Relaxed crystal structures

Ba3Al3As5 (R-3c), relaxed in r2SCAN+rVV10:
{"group": "R-3c", "cell": {"a": 14.969, "c": 29.713}, "sites": [["Ba", "6a", 0, 0, 0.25], ["Ba", "12c", 0, 0, 0.1017], ["Ba", "36f", 0.0243, 0.472, 0.3272], ["Al", "18e", 0.271, 0, 0.25], ["Al", "36f", 0.0315, 0.4767, 0.0489], ["As", "18e", 0.6306, 0, 0.25], ["As", "36f", 0.0393, 0.2237, 0.9313], ["As", "36f", 0.0633, 0.1988, 0.3117]]}

BaAl2As2 (P63/mmc), relaxed in r2SCAN+rVV10:
{"group": "P6_3/mmc", "cell": {"a": 4.085, "c": 18.089}, "sites": [["Ba", "2a", 0, 0, 0], ["Al", "4f", "2/3", "1/3", 0.1788], ["As", "4f", "1/3", "2/3", 0.125]]}

BaAl2As2 (P21/c), relaxed in r2SCAN+rVV10:
{"group": "P2_1/c", "cell": {"a": 7.597, "b": 9.881, "c": 7.599, "beta": 115.22}, "sites": [["Ba", "4e", 0.0851, 0.0961, 0.277], ["Al", "4e", 0.4402, 0.7109, 0.8755], ["Al", "4e", 0.4413, 0.0062, 0.7662], ["As", "4e", 0.2314, 0.6827, 0.0545], ["As", "4e", 0.2895, 0.1172, 0.9644]]}

Ba2Al5As5 (P3m1), relaxed in r2SCAN:
{"group": "P3m1", "cell": {"a": 4.092, "c": 21.373}, "sites": [["Ba", "1a", 0, 0, 0], ["As", "1b", "1/3", "2/3", 0.1048], ["Al", "1c", "2/3", "1/3", 0.1508], ["Al", "1c", "2/3", "1/3", 0.2707], ["As", "1a", 0, 0, 0.3151], ["Ba", "1b", "1/3", "2/3", 0.4234], ["As", "1c", "2/3", "1/3", 0.5279], ["Al", "1a", 0, 0, 0.5743], ["Al", "1a", 0, 0, 0.6949], ["As", "1b", "1/3", "2/3", 0.7338], ["Al", "1b", "1/3", "2/3", 0.847], ["As", "1c", "2/3", "1/3", 0.891]]}

Ba3Al2As4 (Pnma), relaxed in r2SCAN+rVV10:
{"group": "Pnma", "cell": {"a": 7.441, "b": 11.796, "c": 11.881}, "sites": [["Ba", "8d", 0.4193, 0.924, 0.1378], ["Ba", "4c", 0.5936, 0.25, 0.2384], ["Al", "8d", 1.0594, 0.1256, 0.9626], ["As", "4c", 0.3149, 0.25, 0.0279], ["As", "4c", 0.9076, 0.25, 0.8258], ["As", "8d", 0.8422, 0.059, 0.1136]]}

Ba3Al2As4 (C2/c), relaxed in r2SCAN+rVV10:
{"group": "C2/c", "cell": {"a": 13.919, "b": 10.751, "c": 7.178, "beta": 94.39}, "sites": [["Ba", "8f", 0.1283, 0.1287, 0.5708], ["Ba", "4e", 0, 0.3997, 0.25], ["Al", "8f", 0.2944, 0.123, 0.0666], ["As", "8f", 0.1196, 0.1836, 0.029], ["As", "8f", 0.3335, 0.0735, 0.4027]]}

Ba3As14 (R-3m), relaxed in r2SCAN:
{"group": "R-3m", "cell": {"a": 12.86, "c": 25.871}, "sites": [["Ba", "9e", 0.5, 0, 0], ["As", "6c", 0, 0, 0.4095], ["As", "18h", 0.903, 0.097, 0.3661], ["As", "18h", 0.9343, 0.0657, 0.2781]]}

Ba3As14 (R-3m), relaxed in r2SCAN+rVV10:
{"group": "R-3m", "cell": {"a": 12.746, "c": 14.043}, "sites": [["Ba", "9e", 0.5, 0, 0], ["As", "6c", 0, 0, 0.3763], ["As", "18h", 0.9006, 0.0994, 0.2996], ["As", "18h", 0.9346, 0.0654, 0.1366]]}
